Relaxed point defects in PtO (P42/mmc)

Each is one defect in a periodic cell, named by the atoms that it adds and removes. Nearby atoms may have rearranged, and its site needn't be the most stable one. Unless it was free, the lattice is the bulk crystal's, which may come from another functional.

One interstitial O atom (O33Pt32), relaxed in PBEsol with the lattice free:
65
Lattice="-6.1828 -6.3128 -5.3117 -6.1478 -6.3128 5.2703 -6.1478 6.3128 5.2702" pbc="T T T"
Pt -7.685 -6.321 -2.653
Pt -7.685 -3.152 -2.653
O -9.238 -9.104 -1.393
O -9.245 -6.254 -1.341
O -9.245 -3.219 -1.341
O -6.152 -3.166 -1.325
O -3.069 -3.126 -1.296
Pt -12.314 -7.828 -0.017
Pt -12.294 -4.736 -0.018
Pt -9.233 -4.736 -0.001
Pt -6.147 -4.736 -0.015
Pt -12.314 -1.644 -0.017
Pt -6.149 -1.598 -0.007
Pt -3.053 -1.561 -0.001
Pt -9.227 -7.773 0.054
Pt -9.227 -1.7 0.054
O -12.318 -9.385 1.292
O -12.286 -6.269 1.318
O -12.286 -3.204 1.318
O -6.15 -3.164 1.297
O -3.054 -3.103 1.291
O -12.318 -0.088 1.292
O -6.153 -0.009 1.294
O -3.028 0.01 1.315
O -9.187 -9.259 1.37
O -9.223 -6.239 1.359
O -9.223 -3.234 1.359
O -9.187 -0.214 1.37
Pt -10.739 -9.374 2.613
Pt -13.838 -6.452 2.601
Pt -7.673 -6.325 2.647
Pt -7.673 -3.147 2.647
Pt -13.838 -3.021 2.601
Pt -4.619 -2.975 2.607
Pt -10.739 -0.099 2.613
Pt -7.681 -0.074 2.64
Pt -4.596 0.047 2.627
Pt -4.596 3.106 2.627
Pt -10.761 -6.275 2.667
Pt -10.761 -3.198 2.667
O -15.386 -6.681 3.877
O -12.299 0.006 3.945
O -12.313 -6.344 3.97
O -9.199 -6.3 3.981
O -9.199 -3.173 3.981
O -12.313 -3.129 3.97
O -6.15 -3.042 3.962
O -9.216 -0.034 3.974
O -6.119 0.044 3.964
O -6.119 3.109 3.964
Pt -15.353 -4.736 4.172
Pt -12.329 -4.736 5.262
Pt -9.138 -4.736 5.283
Pt -6.287 -4.736 5.253
Pt -12.296 -1.562 5.263
Pt -9.201 -1.599 5.269
Pt -9.208 1.576 5.273
O -16.706 -4.736 5.539
O -12.301 -3.151 6.564
O -9.176 -3.17 6.585
O -9.202 -0.057 6.561
O -12.297 0.004 6.567
Pt -13.829 -3.086 7.911
Pt -10.767 -0.185 7.878
O -12.298 -0.118 9.232
